Relaxed point defects in Zr4N3 (C2/m)

Each is one defect in a periodic cell, named by the atoms that it adds and removes. Nearby atoms may have rearranged, and its site needn't be the most stable one. Unless it was free, the lattice is the bulk crystal's, which may come from another functional.

One interstitial Al atom (AlN30Zr40, net moment 0.6 μB), relaxed in r2SCAN with the lattice free:
71
Lattice="-4.3754 -8.1789 -5.5487 10.8676 0 -0.0141 -21.7353 -16.3579 0.0282" pbc="T T T"
N -20.649 -22.903 -5.526
N -9.795 -16.368 -5.482
N -9.795 -13.079 -5.482
Zr -16.792 -22.903 -5.001
Zr -22.131 -21.262 -4.888
Zr -16.723 -19.645 -4.865
Zr -11.281 -17.994 -4.894
Zr -11.284 -14.724 -4.881
Zr -0.414 -11.454 -4.908
Zr -5.855 -9.802 -4.879
Zr -0.396 -8.185 -4.916
Zr -5.823 -16.376 -4.839
Zr -5.823 -13.072 -4.839
N -18.247 -21.258 -4.202
N -12.7 -19.592 -4.181
N -18.194 -18.002 -4.175
N -12.742 -16.358 -4.183
N -1.875 -13.089 -4.197
N -7.326 -11.445 -4.189
N -1.833 -9.855 -4.195
N 3.488 -8.19 -4.23
N -1.835 -6.545 -4.197
N -7.281 -14.724 -4.104
Zr -3.21 -8.222 -3.555
Zr -14.078 -21.225 -3.54
Zr -19.613 -19.623 -3.494
Zr -14.164 -17.999 -3.498
Zr -8.715 -16.367 -3.479
Zr -14.169 -14.724 -3.517
Zr -8.715 -13.081 -3.479
Zr -3.296 -11.448 -3.512
Zr -8.745 -9.824 -3.508
Zr 2.119 -6.545 -3.533
Al -4.882 -6.545 -2.773
Zr -11.915 -16.367 -2.052
Zr -11.915 -13.081 -2.052
Zr -17.334 -17.999 -2.019
Zr -6.461 -14.724 -2.014
Zr -6.467 -11.448 -2.033
Zr -1.018 -9.824 -2.037
Zr -6.553 -8.222 -1.991
Zr -1.014 -6.545 -2.026
Zr 4.314 -4.867 -2.005
Zr -1.018 -3.265 -2.037
N -13.349 -14.724 -1.427
N -7.93 -9.855 -1.35
N 2.94 -6.545 -1.363
N 2.937 -3.234 -1.364
N -13.305 -18.002 -1.342
N -18.756 -16.358 -1.334
N -7.889 -13.089 -1.349
N -13.305 -11.445 -1.342
N -2.384 -8.19 -1.329
N -2.384 -4.9 -1.329
Zr -14.808 -16.376 -0.692
Zr -9.347 -14.724 -0.65
Zr -14.808 -13.072 -0.692
Zr -3.908 -9.802 -0.666
Zr 6.96 -3.287 -0.68
Zr 1.518 -1.636 -0.652
Zr -9.349 -11.454 -0.638
Zr -9.367 -8.185 -0.629
Zr 1.501 -4.904 -0.643
Zr -3.839 -6.545 -0.531
N -10.836 -16.368 -0.049
N -10.836 -13.079 -0.049
N -5.408 -11.438 0.004
N -10.847 -9.83 0.014
N 0.018 -6.545 -0.005
N 0.021 -3.259 -0.001
N 5.459 -1.652 -0.01
